Relaxed structures: Pd5Al with Fe on 6 of 20 Pd sites and Sn on 1 of 4 Al sites

The cell and atoms relaxed within their starting symmetry. The learned potential PET-MAD chose the sites of any additives.

The crystal (Al3Fe6Pd14Sn), relaxed in r2SCAN:
{"group": "Pm", "cell": {"a": 8.139, "b": 3.994, "c": 10.675, "beta": 94.53}, "sites": [["Al", "1a", 0.1183, 0, 0.9236], ["Al", "1b", 0.6025, 0.5, 0.5912], ["Al", "1b", 0.9239, 0.5, 0.0633], ["Fe", "1a", 0.4077, 0, 0.1781], ["Fe", "1a", 0.4601, 0, 0.9505], ["Fe", "1a", 0.7174, 0, 0.1861], ["Fe", "1b", 0.2857, 0.5, 0.0686], ["Fe", "1b", 0.5428, 0.5, 0.2903], ["Fe", "1b", 0.5917, 0.5, 0.0716], ["Pd", "1a", 0.0413, 0, 0.4253], ["Pd", "1a", 0.0658, 0, 0.1562], ["Pd", "1a", 0.0998, 0, 0.689], ["Pd", "1a", 0.44, 0, 0.6911], ["Pd", "1a", 0.6907, 0, 0.4319], ["Pd", "1a", 0.7691, 0, 0.6918], ["Pd", "1a", 0.7874, 0, 0.9582], ["Pd", "1b", 0.2179, 0.5, 0.2974], ["Pd", "1b", 0.2544, 0.5, 0.5652], ["Pd", "1b", 0.2856, 0.5, 0.8329], ["Pd", "1b", 0.6127, 0.5, 0.8304], ["Pd", "1b", 0.8636, 0.5, 0.2913], ["Pd", "1b", 0.9031, 0.5, 0.5554], ["Pd", "1b", 0.952, 0.5, 0.8281], ["Sn", "1a", 0.3662, 0, 0.4325]]}
